Relaxed structures: Pmmn TaNi3(100) on C2/m AlWO4(20-1)

3 cells of TaNi3(100) on 2 of AlWO4(20-1), with [011] along [1-12]; the film is strained by +3.4% and +2.3% in the plane and −2.0% along its normal. The learned potential PET-MAD placed the film on the substrate, for up to three pairs of terminations. DFT then relaxed up to 6 Å on each side of the interface, with the rest of the substrate held and the rest of the film rigid, and the same atoms of each slab alone.

The interface (28 Al, 54 Ni, 112 O, 18 Ta and 28 W atoms), relaxed in r2SCAN+rVV10:
240
Lattice="-2.8548 6.3002 0 -8.5644 -6.3002 0 0 0 48" pbc="T T F"
O -8.562 -6.273 6.722
O -5.707 0.028 6.722
O -8.565 -0.061 6.973
O -2.855 -0.06 6.973
O -7.156 -4.365 8.098
O -10.029 -1.997 8.092
O -7.101 -1.995 8.092
O -4.319 -1.997 8.092
W -10.089 -0.036 8.111
W -7.036 -0.036 8.115
W -4.379 -0.036 8.111
W -1.326 -0.036 8.115
O -7.118 1.933 8.097
O -4.301 1.936 8.098
O -1.408 1.933 8.097
O -4.246 4.305 8.092
Al -8.565 -3.153 8.298
Al -5.71 3.148 8.298
Al -5.71 -3.223 8.458
Al -2.855 3.077 8.458
O -8.565 -0.003 9.468
O -2.855 -0.003 9.468
O -5.711 -0.047 9.593
O -2.856 6.253 9.593
O -8.567 -3.142 10.07
O -5.712 3.159 10.07
O -5.708 -3.193 10.243
O -2.854 3.108 10.243
Al -8.565 0.025 11.394
Al -2.856 0.025 11.394
O -7.178 -5.074 11.486
O -9.964 -1.261 11.49
O -7.165 -1.261 11.489
O -4.254 -1.261 11.49
O -7.098 1.225 11.487
O -4.323 1.226 11.486
O -1.389 1.225 11.487
O -4.311 5.04 11.489
W -9.863 -3.167 11.556
W -7.265 -3.167 11.557
Al -5.71 -0.058 11.6
W -7.008 3.133 11.556
W -4.41 3.134 11.557
Al -2.856 6.242 11.6
O -5.71 -3.154 12.835
O -2.855 3.146 12.835
O -8.564 -3.188 13.024
O -5.71 3.112 13.024
O -8.564 0.006 13.325
O -2.855 0.006 13.325
O -5.71 -0.028 13.514
O -2.855 6.273 13.514
Al -5.71 -3.134 14.708
Al -2.855 3.166 14.708
O -7.116 -4.414 14.817
O -9.971 -1.914 14.807
O -7.158 -1.914 14.807
O -4.261 -1.914 14.807
W -9.867 -0.014 14.812
W -7.262 -0.014 14.812
W -4.157 -0.014 14.812
W -1.552 -0.014 14.812
O -7.158 1.886 14.817
O -4.261 1.886 14.817
O -1.448 1.886 14.817
O -4.303 4.386 14.807
Al -8.564 -3.194 14.916
Al -5.71 3.106 14.916
O -5.71 -0.001 16.111
O 0 -0.001 16.111
O -8.564 -0.035 16.299
O -2.855 -0.035 16.299
O -5.71 -3.14 16.601
O -2.855 3.16 16.601
O -8.564 -3.174 16.789
O -5.71 3.126 16.789
Al -8.564 -6.281 17.984
Al -5.71 0.02 17.984
O -7.116 -5.061 18.083
W -7.012 -3.161 18.087
W -4.407 -3.161 18.087
O -10.013 -1.26 18.093
O -7.116 -1.26 18.093
O -4.303 -1.26 18.093
O -7.158 1.239 18.083
O -4.261 1.239 18.083
O -1.448 1.239 18.083
W -4.157 3.14 18.087
W -1.552 3.14 18.087
O -4.261 5.04 18.093
Al -8.564 -0.041 18.191
Al -2.855 -0.041 18.191
O -8.564 -3.147 19.386
O -5.71 3.153 19.386
O -5.71 -3.181 19.575
O -2.855 3.119 19.575
O -8.564 -6.287 19.876
O -5.71 0.014 19.876
O -8.564 -0.021 20.064
O -2.855 -0.021 20.064
Al -8.564 -3.127 21.259
Al -5.71 3.173 21.259
O -7.158 -4.407 21.368
O -10.013 -1.907 21.358
O -7.116 -1.907 21.358
O -4.303 -1.907 21.358
W -10.117 -0.007 21.363
W -7.012 -0.007 21.363
W -4.407 -0.007 21.363
W -1.302 -0.007 21.363
O -7.116 1.893 21.368
O -4.303 1.893 21.368
O -1.407 1.893 21.368
O -4.261 4.393 21.358
Al -5.71 -3.187 21.467
Al -2.855 3.113 21.467
O -8.564 0.006 22.661
O -2.855 0.006 22.661
O -5.71 -0.028 22.85
O -2.855 6.273 22.85
O -8.564 -3.133 23.151
O -5.71 3.167 23.151
O -5.71 -3.167 23.34
O -2.855 3.133 23.34
Al -8.563 0.026 24.532
Al -2.848 0.024 24.537
O -7.157 -5.055 24.639
W -9.862 -3.156 24.634
W -7.269 -3.157 24.628
O -7.11 1.246 24.644
O -1.407 1.245 24.642
W -7.002 3.142 24.634
W -4.41 3.144 24.637
O -9.971 -1.261 24.656
O -7.157 -1.261 24.653
O -4.254 -1.259 24.654
O -4.295 1.245 24.653
O -4.297 5.039 24.653
Al -5.705 -0.04 24.759
Al -2.854 6.264 24.768
O -5.707 -3.141 25.936
O -2.853 3.162 25.957
O -8.563 -3.206 26.138
O -5.703 3.131 26.151
O -8.562 0.014 26.414
O -2.826 -0.002 26.44
O -5.697 -0.033 26.627
O -2.856 6.278 26.648
Al -5.709 -3.136 27.736
Al -2.839 3.186 27.773
W -9.805 -0.007 27.917
W -7.277 -0.023 27.942
W -4.109 -0.023 27.943
Al -8.553 -3.209 27.973
O -7.149 -1.979 28.038
W -1.604 -0.022 27.968
O -7.184 1.926 28.044
Al -5.704 3.083 27.995
O -7.087 -4.373 28.127
O -9.957 -1.962 28.084
O -4.212 1.945 28.122
O -1.451 1.934 28.127
O -4.272 -1.993 28.17
O -4.286 4.334 28.152
O -5.705 -0.025 29.181
O -11.342 -0.069 29.385
O -8.538 -0.075 29.56
O -2.889 0.113 29.594
Ta -10.024 -0.588 30.957
Ni -7.35 -4.074 31.104
Ni -9.703 -3.111 31.069
Ni -7.587 -1.628 31.103
Ni -3.061 -1.166 31.098
Ni -5.524 -0.006 31.068
Ni -0.814 0.702 31.07
Ni -7.865 1.127 31.105
Ta -3.34 1.515 31.066
Ni -5.641 2.682 31.122
Ni -3.586 4.091 31.076
Ta -5.198 -2.663 31.205
Ni -1.787 1.773 33.04
Ni -7.942 -5.59 33.056
Ni -5.867 -4.077 33.118
Ta -8.205 -2.898 33.098
Ni -3.652 -2.402 33.129
Ni -6.091 -1.332 33.108
Ta -1.511 -0.779 33.087
Ni -8.457 -0.315 33.077
Ni -3.966 0.149 33.059
Ta -6.298 1.298 33.099
Ni -4.172 2.846 33.13
Ni -2.081 4.336 33.056
Ni -7.345 -4.246 35.141
Ni -9.775 -3.184 35.127
Ni -7.542 -1.487 35.145
Ni -3.08 -1.067 35.137
Ta -9.987 -0.597 35.125
Ni -5.425 -0.048 35.144
Ni -0.873 0.613 35.127
Ta -3.325 1.512 35.14
Ni -3.534 4.174 35.138
Ta -5.228 -2.689 35.162
Ni -7.853 1.016 35.151
Ni -5.638 2.711 35.156
Ni -7.982 -5.548 37.196
Ni -5.878 -4.09 37.193
Ta -8.196 -2.898 37.184
Ni -3.669 -2.412 37.197
Ni -6.079 -1.347 37.196
Ta -1.535 -0.798 37.184
Ni -8.427 -0.312 37.197
Ni -3.975 0.11 37.193
Ta -6.293 1.302 37.184
Ni -1.766 1.788 37.197
Ni -4.175 2.853 37.196
Ni -2.072 4.31 37.193
Ni -7.352 -4.227 39.237
Ni -9.747 -3.175 39.238
Ni -7.556 -1.519 39.243
Ni -3.086 -1.075 39.238
Ni -5.449 -0.027 39.237
Ni -0.895 0.581 39.243
Ni -7.844 1.025 39.238
Ni -5.653 2.681 39.243
Ni -3.545 4.174 39.237
Ta -5.231 -2.691 39.27
Ta -9.989 -0.591 39.27
Ta -3.328 1.509 39.27
Ta -8.198 -2.902 41.175
Ta -1.537 -0.802 41.175
Ta -6.295 1.298 41.175
Ni -7.95 -5.582 41.264
Ni -5.856 -4.036 41.271
Ni -3.722 -2.411 41.265
Ni -6.047 -1.382 41.264
Ni -8.48 -0.311 41.265
Ni -3.953 0.164 41.271
Ni -1.819 1.789 41.265
Ni -4.143 2.818 41.264
Ni -2.05 4.364 41.271

The strained slab of Pmmn TaNi3(100) alone (54 Ni and 18 Ta atoms), relaxed in r2SCAN+rVV10:
72
Lattice="-2.8548 6.3002 0 -8.5644 -6.3002 0 0 0 24" pbc="T T F"
Ni -7.352 -4.203 6.908
Ni -9.633 -3.194 6.911
Ni -7.539 -1.586 6.882
Ni -2.972 -1.094 6.911
Ni -5.449 -0.003 6.908
Ni -0.878 0.514 6.882
Ni -7.73 1.006 6.911
Ni -5.636 2.614 6.882
Ni -3.546 4.197 6.908
Ta -5.195 -2.713 6.993
Ta -9.953 -0.613 6.993
Ta -3.292 1.487 6.993
Ni -7.948 -5.595 8.927
Ni -5.835 -4.109 8.919
Ta -8.152 -2.924 8.904
Ni -3.645 -2.45 8.927
Ni -6.045 -1.395 8.927
Ta -1.491 -0.824 8.904
Ni -8.403 -0.35 8.927
Ni -3.931 0.091 8.919
Ta -6.249 1.276 8.904
Ni -1.742 1.75 8.927
Ni -4.141 2.805 8.927
Ni -2.028 4.292 8.919
Ni -7.305 -4.271 10.969
Ni -9.718 -3.208 10.968
Ta -5.193 -2.716 10.979
Ni -7.505 -1.518 10.973
Ni -3.057 -1.108 10.968
Ta -9.951 -0.616 10.979
Ni -5.402 -0.071 10.969
Ni -0.843 0.582 10.973
Ni -7.815 0.992 10.968
Ta -3.29 1.484 10.979
Ni -5.601 2.682 10.973
Ni -3.499 4.13 10.969
Ni -7.944 -5.575 13.026
Ni -5.84 -4.118 13.024
Ta -8.158 -2.926 13.015
Ni -3.631 -2.44 13.027
Ni -6.041 -1.375 13.026
Ta -1.497 -0.826 13.015
Ni -8.389 -0.34 13.027
Ni -3.937 0.082 13.024
Ta -6.255 1.274 13.015
Ni -1.728 1.76 13.027
Ni -4.138 2.825 13.026
Ni -2.034 4.282 13.024
Ni -7.314 -4.255 15.068
Ni -9.709 -3.203 15.069
Ta -5.194 -2.719 15.101
Ni -7.518 -1.547 15.074
Ni -3.048 -1.103 15.069
Ta -9.952 -0.619 15.101
Ni -5.411 -0.054 15.068
Ni -0.857 0.553 15.074
Ni -7.806 0.997 15.069
Ta -3.29 1.481 15.101
Ni -5.615 2.653 15.074
Ni -3.507 4.146 15.068
Ta -8.16 -2.93 17.006
Ta -1.499 -0.83 17.006
Ta -6.257 1.27 17.006
Ni -7.912 -5.61 17.094
Ni -5.819 -4.064 17.102
Ni -3.684 -2.439 17.096
Ni -6.009 -1.41 17.094
Ni -8.442 -0.339 17.096
Ni -3.915 0.136 17.102
Ni -1.781 1.761 17.096
Ni -4.106 2.79 17.094
Ni -2.012 4.336 17.102
